Relaxed structures: amorphous Si60Al25Ca15 oxynitride with 33% N

A learned potential made each cell by melting and quenching, and DFT then relaxed it at 0 K.

A cell of the glass, with its volume free (Al10Ca6N20O41Si25), relaxed in r2SCAN+rVV10:
102
Lattice="10.8553 0 0 0 10.8553 0 0 0 10.8553" pbc="T T T"
O 10.65 6.122 0.005
O 6.206 1.778 0.062
O 2.19 4.929 0.174
O 8.832 1.14 0.287
O 4.629 4.051 0.313
O 6.589 5.997 0.328
Si 7.273 0.551 0.361
Si 4.854 5.785 0.365
Si 9.594 7.267 0.437
O 4.159 7.239 0.762
O 2.575 2.555 1.023
Al 5.786 2.979 1.218
Si 0.431 9.675 1.391
N 10.166 8.389 1.594
O 8.926 6.382 1.765
Si 9.106 0.848 1.942
O 7.148 3.834 1.926
N 7.607 10.789 1.93
Ca 0.778 4.547 2.008
N 1.984 9.321 1.994
O 5.174 5.622 2.212
Al 7.119 6.334 2.151
O 5.028 10.155 2.201
N 10.663 0.176 2.312
Al 4.67 7.4 2.465
N 6.436 7.991 2.496
Al 3.08 2.332 2.683
O 4.825 2.796 2.692
Si 6.578 9.665 2.72
O 8.972 2.219 2.756
Si 10.116 7.16 2.816
N 0.871 6.634 3.059
Si 8.316 3.702 3.186
Si 1.796 8.089 3.244
Al 3.559 9.958 3.162
Al 5.76 4.33 3.508
O 9.788 4.389 3.471
N 2.485 0.711 3.615
O 2.329 3.667 3.662
N 3.466 8.051 3.682
Si 0.783 0.03 3.761
N 7.362 5.395 3.761
O 7.075 3.029 4.266
N 9.378 7.314 4.335
N 0.764 9.19 4.318
N 7.037 9.958 4.388
O 4.592 4.768 4.711
Si 8.094 6.32 4.947
O 0.263 1.005 4.975
Si 3.274 3.938 5.009
N 4.452 10.574 4.974
Si 3.262 0.862 5.218
Ca 0.134 5.081 5.298
Si 10.524 8.277 5.324
O 3.736 2.417 5.453
Si 6.004 10.723 5.538
Ca 4.798 8.09 5.645
O 7.163 7.47 5.668
Si 7.726 9.034 5.676
Si 7.292 2.562 5.798
O 8.838 2.355 6.043
O 0.493 7.142 6.094
O 6.323 1.331 6.159
O 2.386 4.581 6.204
O 8.639 5.39 6.236
N 9.349 9.236 6.18
Si 0.766 1.158 6.53
N 2.318 0.515 6.614
O 6.565 9.662 6.717
O 0.633 2.834 6.943
O 6.741 3.643 6.907
O 4.577 6.411 7.036
O 3.31 8.878 7.126
Ca 2.306 6.915 7.301
Al 9.755 2.424 7.528
N 10.44 0.728 7.632
Si 7.899 4.652 7.552
Si 9.796 10.033 7.667
Si 3.213 10.354 7.734
Al 1.946 3.816 7.825
O 4.584 0.153 8.221
O 0.158 9.053 8.182
O 9.018 3.773 8.326
O 1.196 5.258 8.435
Si 5.385 6.451 8.376
Ca 5.152 2.201 8.451
N 6.967 5.611 8.542
O 8.501 10.129 8.565
N 3.049 3.056 9.044
N 6.05 7.855 9.154
O 2.424 10.161 9.191
Al 7.402 9.107 9.331
Si 1.159 9.171 9.442
O 4.46 5.835 9.583
O 1.783 7.685 9.658
Si 7.217 6.715 9.809
Al 1.273 6.019 9.979
N 8.498 7.718 10.132
O 6.585 10.219 10.375
Ca 4.432 9.291 10.468
Si 3.011 3.547 10.626
O 0.353 9.882 10.639

A cell of the glass, with its volume free (Al10Ca6N20O39Si24), relaxed in r2SCAN+rVV10:
99
Lattice="10.6664 0 0 0 10.6664 0 0 0 10.6664" pbc="T T T"
N 3.93 5.827 0.351
O 9.463 0.218 0.538
Si 6.976 2.943 0.671
Si 4.002 7.473 0.656
Si 6.587 9.136 0.655
O 2.649 2.041 0.861
Al 0.939 2.462 0.937
Al 2.476 4.981 1.143
N 9.866 5.992 1.111
O 7.906 4.153 1.169
N 7.639 8.092 1.401
N 0.443 8.723 1.351
O 5.632 10.19 1.489
Si 10.237 10.267 1.827
O 6.518 2.021 1.91
Si 0.119 7.114 2.042
Al 9.257 4.522 2.221
N 0.662 0.824 2.327
N 1.595 6.194 2.333
O 3.869 7.704 2.297
Si 5.698 0.791 2.51
N 0.091 3.406 2.491
O 2.836 3.978 2.572
Si 8.417 8.34 2.874
Ca 2.542 10.053 2.851
O 4.173 1.121 3.013
N 9.047 9.928 3.006
Si 2.753 6.969 3.319
N 9.793 7.375 3.389
Si 0.181 2.003 3.564
Al 3.44 2.659 3.575
Al 1.341 4.429 3.561
O 6.608 0.369 3.745
O 8.678 5.005 3.827
O 7.412 8.061 4.109
O 2.129 8.119 4.183
O 5.578 6.27 4.296
O 3.154 5.755 4.432
Si 9.23 0.031 4.549
N 9.576 1.64 4.549
Si 9.638 6.097 4.501
N 1.709 2.56 4.577
N 4.665 3.447 4.693
O 0.443 5.406 4.78
Si 4.615 5.096 4.932
Si 6.137 7.644 4.939
N 5.275 9.122 5.14
O 10.472 9.791 5.183
Si 6.411 10.459 5.216
O 2.622 10.16 5.33
O 7.996 10.199 5.641
O 9.257 6.726 6.01
Si 3.774 9.156 5.997
Si 1.124 10.036 6.1
O 5.698 0.837 6.152
Al 5.065 2.438 6.172
Ca 1.634 6.763 6.237
Si 1.707 2.208 6.336
O 4.892 5.307 6.539
O 6.678 7.38 6.487
O 3.635 7.649 6.54
O 3.394 1.841 6.791
N 0.909 0.82 6.939
O 1.046 8.718 7.012
Si 8.045 6.67 7.095
O 1.189 3.428 7.34
O 7.606 5.131 7.28
N 6.136 3.087 7.503
Si 6.03 4.719 7.537
Ca 9.498 9.193 7.515
O 3.943 9.878 7.485
Si 3.725 0.705 8.098
Ca 9.201 3.062 8.2
Ca 5.105 7.92 8.26
O 8.284 7.497 8.434
O 9.321 0.485 8.624
Al 0.657 0.643 8.845
O 5.615 5.573 8.929
O 2.438 0.975 9.055
Al 6.123 2.234 9.078
Al 1.633 3.48 9.097
N 4.889 0.991 9.234
N 3.419 3.685 9.199
O 9.622 5.009 9.24
O 0.668 9.657 9.478
O 0.396 2.189 9.77
O 0.718 7.003 9.832
Si 4.557 4.65 9.941
Si 8.43 0.491 10.006
N 7.717 2.035 10.042
O 7.296 9.943 10.057
Al 3.718 2.089 10.19
Si 0.014 5.55 10.335
Si 1.148 8.477 10.427
N 5.569 3.42 10.539
Ca 7.861 6.269 10.507
O 5.38 8.131 10.634
O 2.806 8.381 10.635
N 1.196 4.395 10.662

A cell of the glass, with its volume free (Al10Ca6N20O41Si25), relaxed in r2SCAN+rVV10:
102
Lattice="10.8171 0 0 0 10.8171 0 0 0 10.8171" pbc="T T T"
Ca 3.157 6.291 0.017
O 1.501 4.815 0.168
O 8.055 8.774 0.248
Si 4.455 9.59 0.221
Al 9.038 2.862 0.264
Si 7.291 5.397 0.359
N 1.369 10.307 0.351
O 5.35 2.222 0.748
O 4.56 8.045 0.701
N 9.759 1.298 0.789
O 8.1 4.168 1.183
Si 5.564 0.686 1.326
N 6.915 6.628 1.546
N 3.999 10.723 1.456
Si 8.075 7.941 1.656
Si 2.339 10.522 1.738
O 9.514 7.212 1.937
O 4.21 5.721 2.038
Al 5.21 7.212 2.078
O 2.793 3.433 2.357
O 6.654 0.711 2.457
O 1.682 0.947 2.554
O 2.271 9.145 2.698
Ca 8.831 0.386 2.779
O 7.701 8.982 2.845
Si 3.844 4.494 2.986
Si 2.056 2.315 3.296
Ca 7.875 5.325 3.259
Ca 0.289 7.979 3.471
N 4.945 8.288 3.503
O 5.081 3.631 3.591
O 0.604 2.95 3.707
Si 3.392 8.781 3.926
Al 6.542 8.836 4.208
O 10.157 9.891 4.192
O 0.761 5.592 4.308
O 3.263 5.02 4.414
O 9.332 4.252 4.614
N 3.043 2.025 4.663
Si 0.107 4.126 4.663
O 7.238 7.29 4.793
N 2.511 7.659 4.835
Si 4.627 2.702 4.882
O 5.938 1.78 4.969
Si 2.223 6.062 5.032
N 3.432 10.106 4.981
O 6.994 4.847 5.33
N 8.503 1.649 5.468
Si 2.622 0.645 5.701
Si 10.74 9.806 5.693
N 6.331 10.098 5.652
Si 7.005 0.865 5.772
Al 8.134 3.529 5.761
N 0.907 0.448 5.979
Si 7.028 6.31 6.048
N 0.215 8.171 6.023
O 0.498 3.761 6.221
Si 4.645 10.079 6.208
O 4.613 3.306 6.405
Al 10.032 1.229 6.55
N 2.099 5.961 6.734
Al 1.98 7.968 6.735
O 9.583 10.271 6.888
N 3.897 0.633 6.96
O 5.732 6.518 7.02
O 8.274 6.682 7.082
O 4.334 8.683 7.061
Al 9.994 7.35 7.231
Si 1.01 4.844 7.365
O 6.669 1.425 7.459
Al 4.898 1.971 7.569
N 8.025 3.82 7.56
Ca 4.086 4.908 7.803
O 10.482 5.678 7.862
O 9.41 1.69 8.114
Si 5.142 7.705 8.112
Si 7.936 2.299 8.243
O 1.661 8.815 8.239
O 1.694 4.001 8.558
Si 9.542 9.918 8.575
Al 9.064 4.753 8.716
N 9.552 8.251 8.728
Al 7.955 7.369 8.841
O 4.113 6.781 8.909
N 6.446 8.381 8.929
O 4.891 2.931 9.018
O 8.11 10.504 9.125
O 10.749 10.712 9.281
Si 1.854 9.129 9.85
O 3.465 9.527 9.778
O 7.412 2.506 9.86
N 10.066 3.877 9.945
N 8.184 5.916 9.858
Si 7.08 9.586 9.986
Si 0.916 3.634 10.056
O 1.259 2.064 10.307
Si 5.849 3.051 10.31
O 1.512 7.724 10.595
Si 0.265 0.765 10.693
O 5.896 4.64 10.665
Ca 10.541 6.443 10.759
N 5.9 10.457 10.758

A cell of the glass, with its volume free (Al11Ca6N19O40Si23), relaxed in r2SCAN+rVV10:
99
Lattice="10.6332 0 0 0 10.6332 0 0 0 10.6332" pbc="T T T"
N 0.655 7.182 0.058
O 5.031 0.276 0.226
Ca 8.496 9.948 0.163
O 9.658 1.329 0.328
N 9.39 3.949 0.275
N 3.258 2.329 0.439
Si 1.849 3.128 0.462
N 1.651 4.784 0.74
O 5.79 2.798 0.839
Si 4.581 1.577 1.035
Si 8.709 5.362 0.974
Si 9.774 2.617 1.318
O 2.27 9.16 1.357
Si 0.884 6.089 1.493
O 0.774 2.619 1.823
O 7.344 5.139 1.809
Al 5.821 4.277 1.856
O 8.249 8.517 2.043
O 7.454 0.288 2.112
N 9.857 6.009 2.076
O 4.708 5.494 2.327
N 2.037 6.73 2.522
O 8.805 2.717 2.603
O 4.668 1.245 2.66
Si 1.681 8.37 2.669
O 0.023 8.505 2.738
Si 9.369 7.512 2.825
Al 7.313 1.841 2.977
Si 7.462 9.588 3.087
O 3.428 3.443 3.238
Al 3.155 5.397 3.249
O 6.103 3.228 3.347
Al 1.723 2.8 3.495
O 6.028 9.084 3.601
Si 4.643 2.49 3.813
Ca 5.94 6.838 3.785
O 1.442 4.508 3.977
O 8.399 7.033 4.022
O 2.176 8.957 4.09
Ca 3.987 10.254 4.247
O 1.745 1.298 4.29
O 8.576 9.732 4.336
Ca 8.539 4.745 4.371
O 7.31 1.246 4.576
O 3.893 6.105 4.759
N 4.495 1.825 5.246
Si 8.52 0.47 5.287
N 0.341 6.764 5.286
Si 0.954 5.239 5.44
N 9.931 1.303 5.564
Al 1.389 8.214 5.56
O 6.925 5.908 5.718
Al 1.103 0.614 5.827
O 10.334 4.2 5.752
Ca 9.035 7.913 6.033
O 8.226 3.204 6.113
Si 3.389 6.253 6.329
Si 10.051 2.73 6.441
N 0.318 9.504 6.385
N 2.236 4.971 6.57
N 2.87 7.844 6.632
N 2.864 10.625 6.602
Si 4.038 1.213 6.693
O 7.91 10.501 6.71
O 1.032 2.332 6.932
Si 6.399 5.883 7.206
O 5.34 0.37 7.256
N 4.723 6.018 7.448
Si 7.828 3.227 7.646
Al 2.253 3.468 7.685
Si 3.009 9.222 7.665
Si 6.836 0.427 7.764
O 3.669 2.414 7.761
O 6.913 4.506 8.036
O 7.076 7.089 8.123
Si 0.212 9.39 8.057
O 6.929 2.015 8.229
N 9.431 2.937 8.246
O 9.822 8.079 8.478
O 4.301 9.08 8.677
N 0.131 5.47 8.836
N 1.706 9.271 8.835
O 9.98 10.572 8.805
O 3.202 4.688 9.112
Si 4.217 6.028 9.068
O 6.996 10.239 9.121
Al 10.371 1.514 9.298
Ca 5.043 3.136 9.312
Si 10.268 3.983 9.392
Si 10.031 6.85 9.536
N 0.988 2.879 9.586
Al 1.775 5.717 9.791
O 3.118 6.994 9.805
Si 6.905 6.952 9.769
Al 5.469 9.618 9.807
O 5.614 5.843 9.947
N 8.474 6.473 10.291
Al 2.05 8.439 10.404
O 6.37 8.263 10.518

A cell of the glass, with its volume free (Al10Ca6N20O41Si25), relaxed in r2SCAN+rVV10:
102
Lattice="10.7178 0 0 0 10.7178 0 0 0 10.7178" pbc="T T T"
O 10.263 6.099 0.046
N 5.571 9.927 0.157
Al 3.766 10.572 0.176
N 9.024 2.027 0.342
O 7.983 4.986 0.287
N 2.683 9.118 0.325
Si 4.573 3.518 0.451
Si 9.522 4.72 0.54
Ca 6.075 7.066 0.493
Si 0.126 7.304 0.949
Al 2.137 2.56 1.049
O 3.002 1.06 1.249
Al 2.778 5.868 1.185
Si 8.785 9.017 1.196
N 3.139 4.061 1.269
Si 8.806 1.183 1.741
Si 6.245 10.186 1.694
O 5.317 2.801 1.794
O 4.278 6.626 1.898
O 1.306 6.67 1.903
O 9.565 7.758 1.918
O 7.263 8.896 1.938
O 9.477 10.376 1.866
N 7.204 0.873 1.953
Ca 1.212 10.464 1.993
O 0.758 2.52 2.06
O 9.743 4.471 2.122
Si 5.967 1.668 2.779
N 5.161 0.1 2.873
Si 10.346 3.234 2.989
O 9.25 1.97 3.11
Ca 3.968 3.736 3.543
Si 4.631 6.868 3.498
O 1.587 8.987 3.724
O 4.596 8.449 3.789
O 6.166 6.399 3.876
O 1.284 0.788 4.132
O 6.204 2.436 4.175
Ca 1.24 6.849 4.226
Si 4.924 9.953 4.326
N 3.535 5.888 4.352
N 0.058 3.713 4.523
Si 1.978 10.165 4.736
O 3.532 10.518 4.926
Ca 8.209 0.327 4.982
Al 1.075 2.235 5.162
O 2.809 2.809 5.236
N 7.664 4.807 5.502
Al 9.535 4.772 5.539
Si 6.748 6.238 5.453
N 6.112 10.129 5.511
O 10.116 6.518 5.622
Al 6.758 3.221 5.763
O 7.728 7.494 5.935
Si 3.739 6.068 6.038
O 9.569 9.335 6.099
N 10.613 1.238 6.326
O 8.116 2.171 6.366
O 2.509 7.173 6.4
N 1.529 9.739 6.356
N 5.333 6.493 6.475
Si 9.254 7.665 6.491
Si 3.614 3.224 6.639
N 5.276 3.077 6.838
Si 0.01 10.326 6.846
O 3.128 4.799 6.882
Si 5.394 10.042 7.02
Si 9.593 2.378 7.111
O 10.045 3.97 7.075
Si 2.574 8.648 7.097
O 4.147 8.958 7.082
O 2.647 2.391 7.663
O 4.88 0.602 7.783
Al 5.672 7.333 8.103
N 9.647 7.45 8.104
O 6.347 9.123 8.188
Al 5.707 2.039 8.427
O 10.553 9.967 8.468
Ca 0.429 5.53 8.632
O 2.075 8.451 8.639
N 9.621 1.921 8.71
O 6.797 6.4 9.026
O 7.168 3.223 9.051
N 7.047 0.805 9.153
Si 2.922 1.908 9.163
O 2.75 0.294 9.332
Si 9.693 8.649 9.263
O 4.507 7.576 9.442
Si 8.158 1.946 9.569
Si 6.796 9.956 9.624
Al 6.877 4.821 9.683
N 4.393 2.437 9.833
Al 1.289 9.93 9.857
O 1.649 2.589 9.997
Si 3.002 7.885 9.953
Si 10.585 2.097 10.132
N 8.253 9.119 10.221
O 10.456 3.836 10.253
O 2.378 6.401 10.257
N 0.084 8.606 10.582
O 0.456 0.62 10.656
O 5.423 4.797 10.684

A cell of the glass, with its volume free (Al10Ca6N20O39Si24), relaxed in r2SCAN+rVV10:
99
Lattice="10.7562 0 0 0 10.7562 0 0 0 10.7562" pbc="T T T"
Ca 0.927 10.608 0.231
Si 6.76 3.481 0.275
Ca 3.804 5.337 0.4
O 10.187 7.15 0.387
O 5.521 7.718 0.412
Si 8.517 10.444 0.568
N 8.383 3.345 0.762
Si 6.573 6.495 0.767
Al 5.582 0.728 1.145
N 5.559 2.649 1.066
O 7.295 0.139 1.518
O 9.577 9.529 1.48
O 2.984 3.393 1.686
Si 10.366 8.057 1.675
O 1.168 8.521 1.663
O 0.213 3.293 1.853
O 7.697 6.637 1.944
N 1.703 0.954 1.986
O 5.444 5.829 2.048
Si 9.347 3.621 2.113
O 3.259 6.939 2.204
Si 4.435 2.733 2.334
Si 1.612 2.578 2.393
N 4.427 1.025 2.62
O 9.477 5.121 2.728
O 3.206 9.443 2.687
Si 2.309 8.132 2.797
Si 2.925 0.269 2.958
Si 4.692 6.804 3.1
N 10.115 7.411 3.192
O 8.727 2.711 3.339
Si 8.571 6.553 3.276
O 5.477 8.213 3.409
O 4.847 3.611 3.643
Ca 8.886 10.336 3.728
O 7.996 8.105 3.941
N 1.877 3.041 4.022
Ca 0.867 5.046 4.046
N 1.745 7.556 4.312
N 2.527 0.347 4.622
O 10.467 0.989 4.566
O 8.034 5.654 4.65
N 4.166 6.172 4.598
Si 6.599 8.617 4.584
Ca 6.839 3.499 4.68
Si 0.098 7.853 4.691
Al 9.566 2.379 4.878
N 6.841 10.24 5.06
Si 2.373 1.978 5.247
Al 3.916 4.217 5.175
O 10.669 9.359 5.203
O 10.012 4.015 5.334
Al 0.875 0.065 5.487
Ca 4.702 0.432 5.713
O 8.139 1.77 5.719
O 3.842 2.519 5.751
Si 9.19 5.358 5.79
N 10.246 6.709 5.833
Al 2.664 6.812 5.808
N 6.167 7.678 5.909
Si 5.198 6.282 5.994
O 5.544 4.706 6.12
N 2.502 4.973 6.246
Si 7.571 0.354 6.374
N 1.546 1.411 6.691
O 8.564 4.93 7.22
N 4.207 7.075 7.228
O 8.665 10.262 7.219
N 1.63 7.605 7.284
Si 5.36 8.406 7.272
O 4.318 9.698 7.336
O 6.408 0.913 7.355
Si 0.087 6.937 7.5
Si 1.976 4.724 7.846
N 0.349 5.258 7.981
Si 2.407 1.687 8.131
O 4.06 1.441 8.281
Al 8.28 8.949 8.314
Si 9.676 4.452 8.378
Si 2.908 7.332 8.371
N 6.512 8.56 8.396
N 9.624 7.646 8.512
O 2.195 3.261 8.577
O 9.69 2.877 8.667
Al 5.729 1.269 8.91
O 2.747 5.783 9.032
Al 3.709 10.226 9.014
O 2.11 0.412 9.186
O 3.204 8.517 9.434
O 6.968 2.435 9.65
O 9.215 5.167 9.75
Si 9.167 6.767 9.916
Al 8.817 2.332 10.045
Al 6.173 8.974 10.104
O 7.972 9.608 10.077
N 5.234 10.663 10.188
O 7.67 7.079 10.354
O 9.488 0.831 10.696
O 6.246 5.012 10.691
